Relaxed crystal structures

Ba3Fe3NbSi2O14 (P321), relaxed in r2SCAN+U:
{"group": "P321", "cell": {"a": 8.577, "c": 5.249}, "sites": [["Ba", "3e", 0.4317, 0, 0], ["Fe", "3f", 0.7478, 0, 0.5], ["Nb", "1a", 0, 0, 0], ["Si", "2d", "1/3", "2/3", 0.5234], ["O", "2d", "1/3", "2/3", 0.2191], ["O", "6g", 0.1006, 0.2158, 0.224], ["O", "6g", 0.1769, 0.7016, 0.6476]]}

Ba2FeSbO6 (Fm-3m), relaxed in r2SCAN+U:
{"group": "Fm-3m", "cell": {"a": 8.111}, "sites": [["Ba", "8c", 0.25, 0.25, 0.25], ["Fe", "4a", 0, 0, 0], ["Sb", "4b", 0.5, 0.5, 0.5], ["O", "24e", 0.253, 0, 0]]}

FeAu2RhO4 (R-3m), relaxed in r2SCAN+U:
{"group": "R-3m", "cell": {"a": 3.081, "c": 36.812}, "sites": [["Fe", "3a", 0, 0, 0], ["Rh", "3b", 0, 0, 0.5], ["Au", "6c", 0, 0, 0.2499], ["O", "6c", 0, 0, 0.194], ["O", "6c", 0, 0, 0.306]]}

CoFeAu2O4 (R-3m), relaxed in r2SCAN+U:
{"group": "R-3m", "cell": {"a": 2.971, "c": 36.7}, "sites": [["Fe", "3a", 0, 0, 0], ["Co", "3b", 0, 0, 0.5], ["Au", "6c", 0, 0, 0.2481], ["O", "6c", 0, 0, 0.1918], ["O", "6c", 0, 0, 0.3046]]}

CoFeAu2O4 (P2/m), relaxed in r2SCAN+U:
{"group": "P2/m", "cell": {"a": 5.171, "b": 2.972, "c": 6.339, "beta": 105.6}, "sites": [["Fe", "1a", 0, 0, 0], ["Co", "1e", 0.5, 0.5, 0], ["Au", "1g", 0.5, 0, 0.5], ["Au", "1f", 0, 0.5, 0.5], ["O", "2m", 0.4001, 0, 0.1604], ["O", "2n", 0.8731, 0.5, 0.1619]]}

FeSn2SbO8 (Cmmm), relaxed in r2SCAN+U:
{"group": "Cmmm", "cell": {"a": 6.63, "b": 6.665, "c": 6.303}, "sites": [["Fe", "2a", 0, 0, 0], ["Sb", "2d", 0, 0, 0.5], ["Sn", "4l", 0, 0.5, 0.2453], ["O", "4g", 0.3004, 0, 0], ["O", "4h", 0.3015, 0, 0.5], ["O", "8n", 0, 0.1901, 0.2582]]}

Co2FeAu3O6 (C2/m), relaxed in r2SCAN+U:
{"group": "C2/m", "cell": {"a": 5.1, "b": 8.835, "c": 6.335, "beta": 105.58}, "sites": [["Fe", "2a", 0, 0, 0], ["Co", "4g", 0, 0.3334, 0], ["Au", "2d", 0, 0.5, 0.5], ["Au", "4h", 0, 0.1699, 0.5], ["O", "4i", 0.4003, 0, 0.1599], ["O", "8j", 0.8799, 0.1732, 0.16]]}

FePt2SbO8 (Cmmm), relaxed in r2SCAN+U:
{"group": "Cmmm", "cell": {"a": 6.462, "b": 6.508, "c": 6.281}, "sites": [["Fe", "2a", 0, 0, 0], ["Pt", "4l", 0, 0.5, 0.2472], ["Sb", "2d", 0, 0, 0.5], ["O", "4i", 0, 0.3082, 0], ["O", "4j", 0, 0.3074, 0.5], ["O", "8o", 0.1912, 0, 0.2519]]}

FePt2SbO8 (Immm), relaxed in r2SCAN+U:
{"group": "Immm", "cell": {"a": 6.501, "b": 6.462, "c": 6.29}, "sites": [["Fe", "2a", 0, 0, 0], ["Sb", "2c", 0.5, 0.5, 0], ["Pt", "4j", 0.5, 0, 0.2446], ["O", "4e", 0.3079, 0, 0], ["O", "4f", 0.1921, 0.5, 0], ["O", "8l", 0, 0.1915, 0.2532]]}

FePt2TaO8 (Immm), relaxed in r2SCAN+U:
{"group": "Immm", "cell": {"a": 6.531, "b": 6.512, "c": 6.236}, "sites": [["Fe", "2a", 0, 0, 0], ["Ta", "2c", 0.5, 0.5, 0], ["Pt", "4j", 0.5, 0, 0.2474], ["O", "4e", 0.3067, 0, 0], ["O", "4f", 0.193, 0.5, 0], ["O", "8l", 0, 0.1939, 0.2571]]}

FePt2SbO8 (Imm2), relaxed in r2SCAN+U:
{"group": "Imm2", "cell": {"a": 6.518, "b": 6.453, "c": 6.273}, "sites": [["Fe", "2a", 0, 0, 0], ["Pt", "2a", 0, 0, 0.4986], ["Pt", "2b", 0, 0.5, 0.2546], ["Sb", "2b", 0, 0.5, 0.7445], ["O", "4c", 0.3076, 0, -0.0001], ["O", "4c", 0.3082, 0, 0.4969], ["O", "4d", 0, 0.1911, 0.2468], ["O", "4d", 0, 0.1946, 0.7517]]}

FePt2SbO8 (P2), relaxed in r2SCAN+U:
{"group": "P2", "cell": {"a": 4.541, "b": 5.563, "c": 5.147, "beta": 89.01}, "sites": [["Pt", "1a", 0, 0.155, 0], ["Fe", "1b", 0, 0.8449, 0.5], ["Pt", "1c", 0.5, 0.6647, 0], ["Sb", "1d", 0.5, 0.3538, 0.5], ["O", "2e", 0.2586, 0.4067, 0.1784], ["O", "2e", 0.275, 0.625, 0.6705], ["O", "2e", 0.2313, 0.1223, 0.6647], ["O", "2e", 0.2394, 0.9082, 0.1772]]}

FeSn2SbO8 (Immm), relaxed in r2SCAN+U:
{"group": "Immm", "cell": {"a": 6.622, "b": 6.669, "c": 6.306}, "sites": [["Fe", "2a", 0, 0, 0], ["Sb", "2c", 0.5, 0.5, 0], ["Sn", "4j", 0.5, 0, 0.2431], ["O", "4e", 0.298, 0, 0], ["O", "4f", 0.196, 0.5, 0], ["O", "8l", 0, 0.1899, 0.258]]}

FeSn2SbO8 (P2), relaxed in r2SCAN+U:
{"group": "P2", "cell": {"a": 4.673, "b": 5.686, "c": 5.145, "beta": 89.37}, "sites": [["Sn", "1a", 0, 0.163, 0], ["Sn", "1b", 0, 0.8267, 0.5], ["Fe", "1c", 0.5, 0.6717, 0], ["Sb", "1d", 0.5, 0.3453, 0.5], ["O", "2e", 0.2729, 0.3895, 0.18], ["O", "2e", 0.2748, 0.6009, 0.6752], ["O", "2e", 0.2409, 0.1125, 0.6627], ["O", "2e", 0.2271, 0.8869, 0.1678]]}
